Relaxed structures from a DFT study of one H2O molecule in borophosphosilicate glass with three B and two P to 14 Si (modelled as Si28B6P4O75)

They can include metastable forms, forms that only their symmetry keeps from distorting, and reference structures, such as a clean host or a free molecule. Many lattices were held, and may come from another functional. Learned potentials proposed many of the starting structures, and made any amorphous part.

A cell of the film with one added H2O (6 B, 2 H, 76 O, 4 P and 28 Si atoms), relaxed in r2SCAN+rVV10:
116
Lattice="11.787 -0.1262 0.1582 -0.1263 11.8653 0.0899 0.1592 0.0905 11.5547" pbc="T T T"
H 11.12 4.485 0.197
Si 10.936 9.619 0.246
Si 3.95 11.696 0.227
O 9.707 10.628 0.492
O 4.934 1.124 0.58
Si 5.144 2.703 0.559
O 8.352 0.91 0.792
O 1.603 3.47 0.95
O 8.468 3.257 1.194
Si 5.631 7.27 1.32
O 3.846 10.697 1.485
B 8.626 1.944 1.63
O 4.611 8.463 1.612
O 11.256 8.809 1.593
O 4.98 5.85 1.809
O 0.039 0.187 1.87
O 5.417 3.405 2.025
O 7.054 7.564 1.995
B 4.165 9.603 2.218
O 2.974 1.911 2.449
P 2.248 3.164 2.35
O 3.18 4.441 2.613
P 4.77 4.636 2.767
B 8.124 7.338 2.796
O 8.983 1.753 2.912
B 11.51 8.798 2.908
O 8.589 6.076 2.987
O 1.081 3.353 3.348
O 0.102 7.755 3.319
O 8.755 8.4 3.416
O 8.332 11.027 3.541
P 11.675 11.475 3.503
O 3.994 9.639 3.584
O 10.486 4.379 3.662
O 11.429 9.93 3.722
Si 9.092 0.552 3.984
O 5.214 4.817 4.132
O 1.195 11.86 4.144
Si 9.352 5.403 4.243
O 6.473 9.232 4.202
Si 8.037 9.596 4.242
O 10.68 0.272 4.301
Si 0.084 4.224 4.298
O 0.783 5.636 4.701
Si 5.023 9.533 4.826
Si 11.743 6.922 4.924
O 10.185 6.498 5.127
O 8.272 4.662 5.168
O 8.355 1.049 5.3
Si 1.761 0.058 5.629
O 3.245 0.68 5.727
O 5.127 10.904 5.65
O 11.498 3.222 5.756
O 8.54 9.726 5.777
O 0.446 8.042 5.91
O 4.623 8.379 5.871
O 5.826 1.48 6.128
Si 4.703 0.336 6.338
O 1.547 10.435 6.33
O 0.723 1.036 6.358
Si 7.401 1.448 6.534
Si 7.791 4.449 6.695
Si 0.424 2.554 6.807
O 6.292 5.008 6.908
Si 1.186 8.998 6.98
B 8.518 9.087 6.991
O 7.843 2.888 7.067
O 1.82 3.296 7.122
O 8.523 7.729 7.057
Si 4.139 8.197 7.405
O 2.537 8.257 7.428
O 7.619 0.337 7.68
O 8.8 5.224 7.686
O 4.561 0.052 7.925
O 4.637 6.783 7.938
O 4.033 4.232 8.079
Si 5.233 5.302 8.076
O 8.497 9.795 8.154
O 10.229 -0.023 8.299
O 11.288 2.362 8.295
Si 8.963 6.713 8.255
O 0.208 9.156 8.256
Si 2.455 4.066 8.371
O 4.738 9.343 8.393
O 1.724 5.509 8.592
Si 8.57 11.345 8.603
O 10.49 6.91 8.7
Si 4.182 10.709 9.061
O 0.885 0.569 9.229
Si 11.169 0.993 9.164
O 2.579 10.561 9.3
O 5.986 5.24 9.515
O 7.989 6.967 9.53
Si 11.473 7.916 9.486
O 2.235 3.226 9.761
B 1.62 6.106 9.832
O 0.942 7.269 9.988
O 8.913 3.488 10.198
O 8.213 11.496 10.176
Si 1.626 11.462 10.265
H 10.682 4.112 10.406
Si 6.901 6.204 10.42
O 4.84 11.056 10.506
O 10.478 1.111 10.623
O 10.643 8.652 10.658
O 11.48 4.513 10.808
O 2.35 5.585 10.898
Si 2.582 3.998 11.141
O 0.66 10.519 11.118
O 2.763 0.387 11.18
O 6.674 2.98 11.245
Si 9.332 0.145 11.26
P 8.034 3.733 11.336
O 6.016 7.237 11.28
O 4.136 3.664 11.449
O 7.648 5.237 11.542

A cell of the film with one added H2O (6 B, 2 H, 76 O, 4 P and 28 Si atoms), relaxed in r2SCAN+rVV10:
116
Lattice="11.787 -0.1262 0.1582 -0.1263 11.8653 0.0899 0.1592 0.0905 11.5547" pbc="T T T"
Si 3.948 11.707 0.231
Si 10.945 9.63 0.264
Si 5.176 2.711 0.501
O 9.722 10.643 0.521
O 4.941 1.137 0.56
O 8.335 0.903 0.759
O 1.622 3.382 0.862
O 8.461 3.245 1.191
Si 5.659 7.319 1.276
O 3.846 10.736 1.51
B 8.615 1.929 1.608
O 4.661 8.521 1.603
O 11.302 8.808 1.595
O 4.968 5.906 1.748
O 0.079 0.148 1.865
O 7.092 7.587 1.936
O 5.405 3.451 1.962
B 4.243 9.661 2.233
P 2.231 3.159 2.293
O 2.989 1.926 2.442
O 3.149 4.474 2.466
P 4.728 4.682 2.668
B 8.153 7.327 2.741
O 8.967 1.71 2.89
B 11.535 8.779 2.914
O 8.543 6.047 2.962
O 1.016 3.362 3.204
O 0.132 7.737 3.324
O 8.835 8.375 3.335
P 11.693 11.45 3.501
O 10.436 4.332 3.639
O 4.17 9.721 3.603
O 8.334 10.981 3.552
O 11.44 9.908 3.733
Si 9.098 0.519 3.968
O 5.142 4.864 4.05
O 1.205 11.844 4.149
Si 0.052 4.162 4.237
Si 9.319 5.369 4.21
Si 8.137 9.527 4.242
O 10.69 0.254 4.282
O 6.594 9.06 4.29
H 3.622 2.34 4.483
O 0.742 5.569 4.676
Si 11.726 6.865 4.905
Si 5.157 9.494 4.862
H 4.019 3.724 5.024
O 3.309 3.056 5.055
O 8.235 4.649 5.149
O 10.158 6.471 5.073
O 8.378 1.02 5.292
O 3.365 0.36 5.646
O 11.488 3.088 5.647
O 5.402 10.829 5.725
Si 1.678 11.84 5.715
O 8.71 9.655 5.752
O 0.421 7.937 5.937
O 4.585 8.381 5.869
O 5.852 1.445 6.121
Si 4.812 0.226 6.346
O 1.425 10.371 6.317
O 0.931 1.064 6.397
Si 7.431 1.421 6.528
Si 7.796 4.425 6.686
Si 0.43 2.55 6.765
O 6.288 4.968 6.91
Si 1.141 8.931 6.982
B 8.616 9.04 6.977
O 7.859 2.866 7.052
O 1.65 3.51 7.148
O 8.67 7.689 7.068
O 2.52 8.245 7.438
Si 4.12 8.184 7.406
O 7.654 0.327 7.686
O 8.821 5.188 7.665
O 4.62 0.013 7.936
O 4.64 6.768 7.909
O 4.001 4.241 8.058
Si 5.226 5.287 8.07
O 8.472 9.757 8.123
O 11.234 2.289 8.205
Si 9.01 6.654 8.277
O 0.179 9.082 8.272
Si 2.417 4.169 8.359
O 4.719 9.308 8.417
O 10.129 11.75 8.385
Si 8.581 11.295 8.596
O 1.802 5.656 8.651
O 10.517 6.807 8.818
Si 11.156 0.963 9.128
Si 4.186 10.686 9.077
O 0.887 0.592 9.233
O 2.576 10.58 9.285
O 5.963 5.233 9.515
O 7.984 6.933 9.501
Si 11.46 7.892 9.549
O 2.159 3.312 9.733
B 1.697 6.198 9.906
O 0.93 7.292 10.122
O 8.949 3.538 10.186
O 8.223 11.432 10.17
Si 1.624 11.475 10.257
Si 6.897 6.193 10.409
O 4.83 11.03 10.527
O 10.454 1.095 10.581
O 10.616 8.663 10.684
O 2.358 5.601 10.969
Si 2.62 4.001 11.117
O 0.66 10.517 11.096
Si 9.327 0.129 11.245
O 2.764 0.396 11.174
O 6.709 2.969 11.209
O 6.023 7.267 11.235
P 8.068 3.744 11.319
O 4.172 3.651 11.353
O 7.624 5.238 11.549

A cell of the film with one added H2O (6 B, 2 H, 76 O, 4 P and 28 Si atoms), relaxed in r2SCAN+rVV10:
116
Lattice="11.787 -0.1262 0.1582 -0.1263 11.8653 0.0899 0.1592 0.0905 11.5547" pbc="T T T"
Si 3.928 11.754 0.218
Si 10.895 9.659 0.287
O 4.87 1.226 0.502
Si 5.156 2.79 0.467
O 9.678 10.676 0.54
O 8.314 0.954 0.809
O 1.616 3.391 0.928
O 8.399 3.296 1.232
Si 5.633 7.362 1.383
O 3.858 10.817 1.526
O 11.211 8.835 1.626
B 8.56 1.984 1.66
O 4.652 8.591 1.663
O 5.401 3.526 1.919
O 4.974 5.989 1.993
O 7.089 7.645 1.989
O 11.798 0.089 2.052
B 4.199 9.733 2.267
P 2.234 3.198 2.358
O 3.144 4.505 2.522
O 2.986 1.968 2.551
P 4.733 4.665 2.768
B 8.119 7.38 2.832
O 8.918 1.788 2.942
B 11.448 8.831 2.946
H 4.678 1.07 3.036
O 8.518 6.101 3.048
O 1.05 3.416 3.319
O 5.568 0.924 3.405
O 0.041 7.79 3.362
O 8.766 8.423 3.466
P 11.626 11.51 3.528
O 4.031 9.78 3.631
O 8.324 11.041 3.574
O 10.432 4.398 3.691
O 11.362 9.968 3.753
Si 9.04 0.586 4.007
H 5.704 1.705 3.961
O 5.116 4.641 4.164
O 1.157 11.876 4.162
O 10.641 0.33 4.319
Si 0.043 4.247 4.298
Si 9.3 5.414 4.285
O 6.483 9.222 4.276
Si 8.041 9.62 4.288
O 0.735 5.658 4.719
Si 5.038 9.581 4.88
Si 11.688 6.939 4.957
O 8.231 4.661 5.214
O 10.135 6.504 5.172
O 8.309 1.074 5.334
Si 1.756 0.056 5.636
O 3.257 0.641 5.702
O 11.486 3.209 5.74
O 8.557 9.761 5.82
O 5.184 10.875 5.812
O 4.551 8.397 5.863
O 0.394 8.048 5.952
O 5.796 1.519 6.208
O 1.518 10.437 6.342
Si 4.697 0.341 6.381
O 0.751 1.052 6.384
Si 7.38 1.464 6.588
Si 7.755 4.456 6.744
Si 0.41 2.566 6.807
O 6.243 4.993 6.941
Si 1.147 9.011 7.006
B 8.496 9.113 7.025
O 7.833 2.899 7.128
O 1.786 3.353 7.117
O 8.463 7.755 7.083
Si 4.096 8.22 7.406
O 2.491 8.263 7.463
O 7.585 0.34 7.72
O 8.737 5.26 7.732
O 4.602 6.805 7.933
O 4.485 0.096 7.97
O 3.991 4.263 8.135
Si 5.197 5.329 8.107
O 8.479 9.807 8.197
O 10.197 0.003 8.314
O 11.277 2.376 8.293
Si 8.894 6.751 8.295
O 0.171 9.185 8.284
Si 2.408 4.106 8.378
O 4.693 9.367 8.397
O 1.691 5.559 8.613
Si 8.545 11.358 8.64
O 10.423 6.953 8.739
Si 4.135 10.725 9.08
O 0.85 0.579 9.246
Si 11.137 1.019 9.178
O 2.536 10.557 9.334
O 5.941 5.294 9.547
Si 11.407 7.965 9.513
O 7.925 7.026 9.568
O 2.135 3.269 9.765
B 1.581 6.153 9.849
O 0.85 7.275 10.027
O 8.972 3.585 10.241
O 8.193 11.515 10.211
Si 1.586 11.475 10.286
Si 6.853 6.247 10.468
O 4.806 11.067 10.522
O 10.451 1.138 10.637
O 10.592 8.705 10.688
O 2.218 5.584 10.945
Si 2.563 4.007 11.139
O 2.727 0.413 11.186
O 6.693 3.028 11.178
O 0.627 10.541 11.156
Si 9.303 0.187 11.292
P 8.056 3.793 11.345
O 5.947 7.255 11.342
O 4.136 3.75 11.36
O 7.611 5.285 11.577
